Relaxed crystal structures

Nb4SeS7 (P-3m1), relaxed in r2SCAN+rVV10:
{"group": "P-3m1", "cell": {"a": 6.711, "c": 12.261}, "sites": [["Nb", "2c", 0, 0, 0.2544], ["Nb", "6i", 0.499, 0.501, 0.2538], ["Se", "2d", "1/3", "2/3", 0.8874], ["S", "6i", 0.1662, 0.8338, 0.1272], ["S", "2d", "1/3", "2/3", 0.622], ["S", "6i", 0.1667, 0.8333, 0.3808]]}

Ta4SeS7 (P-3m1), relaxed in r2SCAN+rVV10:
{"group": "P-3m1", "cell": {"a": 6.69, "c": 12.268}, "sites": [["Ta", "2c", 0, 0, 0.2548], ["Ta", "6i", 0.4922, 0.5078, 0.2533], ["Se", "2d", "1/3", "2/3", 0.8826], ["S", "6i", 0.1647, 0.8353, 0.1266], ["S", "2d", "1/3", "2/3", 0.628], ["S", "6i", 0.165, 0.835, 0.3813]]}

AgBi4S7 (P-3m1), relaxed in r2SCAN+rVV10:
{"group": "P-3m1", "cell": {"a": 3.982, "c": 21.463}, "sites": [["Ag", "1a", 0, 0, 0], ["S", "2d", "1/3", "2/3", 0.0655], ["Bi", "2d", "2/3", "1/3", 0.147], ["S", "2c", 0, 0, 0.2155], ["S", "2d", "1/3", "2/3", 0.3449], ["Bi", "2d", "2/3", "1/3", 0.4125], ["S", "1b", 0, 0, 0.5]]}

LiBi4S7 (P-3m1), relaxed in r2SCAN+rVV10:
{"group": "P-3m1", "cell": {"a": 3.948, "c": 21.553}, "sites": [["Li", "1a", 0, 0, 0], ["S", "2d", "1/3", "2/3", 0.0661], ["Bi", "2d", "2/3", "1/3", 0.1462], ["S", "2c", 0, 0, 0.2168], ["S", "2d", "1/3", "2/3", 0.344], ["Bi", "2d", "2/3", "1/3", 0.4121], ["S", "1b", 0, 0, 0.5]]}

NaBi4S7 (P-3m1), relaxed in r2SCAN+rVV10:
{"group": "P-3m1", "cell": {"a": 3.975, "c": 21.957}, "sites": [["Na", "1a", 0, 0, 0], ["S", "2d", "1/3", "2/3", 0.0788], ["Bi", "2d", "2/3", "1/3", 0.156], ["S", "2c", 0, 0, 0.2249], ["S", "2d", "1/3", "2/3", 0.348], ["Bi", "2d", "2/3", "1/3", 0.4142], ["S", "1b", 0, 0, 0.5]]}

TlBi4S7 (P-3m1), relaxed in r2SCAN+rVV10:
{"group": "P-3m1", "cell": {"a": 4.025, "c": 22.035}, "sites": [["Tl", "1a", 0, 0, 0], ["S", "2d", "1/3", "2/3", 0.0809], ["Bi", "2d", "2/3", "1/3", 0.1613], ["S", "2c", 0, 0, 0.227], ["S", "2d", "1/3", "2/3", 0.3508], ["Bi", "2d", "2/3", "1/3", 0.4155], ["S", "1b", 0, 0, 0.5]]}

NaBi4S7 (R-3m), relaxed in r2SCAN+rVV10:
{"group": "R-3m", "cell": {"a": 3.981, "c": 66.284}, "sites": [["Na", "3a", 0, 0, 0], ["S", "6c", 0, 0, 0.3595], ["Bi", "6c", 0, 0, 0.7183], ["S", "6c", 0, 0, 0.0743], ["S", "6c", 0, 0, 0.7832], ["Bi", "6c", 0, 0, 0.1383], ["S", "3b", 0, 0, 0.5]]}

LiBi4S7 (Cm), relaxed in r2SCAN+rVV10:
{"group": "Cm", "cell": {"a": 12.881, "b": 3.902, "c": 11.715, "beta": 103.94}, "sites": [["Li", "2a", 0, 0, 0], ["Bi", "2a", 0.1155, 0, 0.4216], ["Bi", "2a", 0.2558, 0, 0.868], ["Bi", "2a", 0.4243, 0, 0.5984], ["Bi", "2a", 0.7754, 0, 0.1767], ["S", "2a", 0.0788, 0, 0.6477], ["S", "2a", 0.1317, 0, 0.1962], ["S", "2a", 0.3901, 0, 0.0713], ["S", "2a", 0.4602, 0, 0.3778], ["S", "2a", 0.6425, 0, 0.9623], ["S", "2a", 0.7769, 0, 0.4632], ["S", "2a", 0.8766, 0, 0.7955]]}

LiBi4S7 (C2/m), relaxed in r2SCAN+rVV10:
{"group": "C2/m", "cell": {"a": 12.704, "b": 3.993, "c": 11.886, "beta": 107.42}, "sites": [["Li", "2a", 0, 0, 0], ["Bi", "4i", 0.1125, 0, 0.4145], ["Bi", "4i", 0.3128, 0, 0.1572], ["S", "2d", 0, 0.5, 0.5], ["S", "4i", 0.0294, 0, 0.8039], ["S", "4i", 0.2692, 0, 0.6451], ["S", "4i", 0.3464, 0, 0.9524]]}

LiBi4S7 (P1), relaxed in r2SCAN+rVV10:
{"group": "P1", "cell": {"a": 6.737, "b": 8.024, "c": 11.856, "alpha": 87.95, "beta": 101.92, "gamma": 72.2}, "sites": [["Li", "1a", 0, 0, 0], ["Li", "1a", 0.9887, 0.5182, 0.0069], ["Bi", "1a", 0.3303, 0.8551, 0.4267], ["Bi", "1a", 0.2059, 0.4286, 0.4134], ["Bi", "1a", 0.4984, 0.8977, 0.8683], ["Bi", "1a", 0.512, 0.3916, 0.8695], ["Bi", "1a", 0.911, 0.805, 0.5997], ["Bi", "1a", 0.9625, 0.293, 0.7135], ["Bi", "1a", 0.5477, 0.612, 0.1531], ["Bi", "1a", 0.5703, 0.109, 0.2334], ["S", "1a", 0.1861, 0.9718, 0.6229], ["S", "1a", 0.2089, 0.4893, 0.6427], ["S", "1a", 0.2605, 0.9622, 0.2061], ["S", "1a", 0.2709, 0.4268, 0.1932], ["S", "1a", 0.7605, 0.8274, 0.0705], ["S", "1a", 0.7702, 0.3199, 0.0769], ["S", "1a", 0.9382, 0.7819, 0.3785], ["S", "1a", 0.8227, 0.3536, 0.3712], ["S", "1a", 0.2673, 0.7068, 0.952], ["S", "1a", 0.2354, 0.2001, 0.9221], ["S", "1a", 0.6529, 0.4902, 0.4843], ["S", "1a", 0.5281, 0.0979, 0.459], ["S", "1a", 0.7598, 0.5789, 0.8009], ["S", "1a", 0.7524, 0.0871, 0.7975]]}
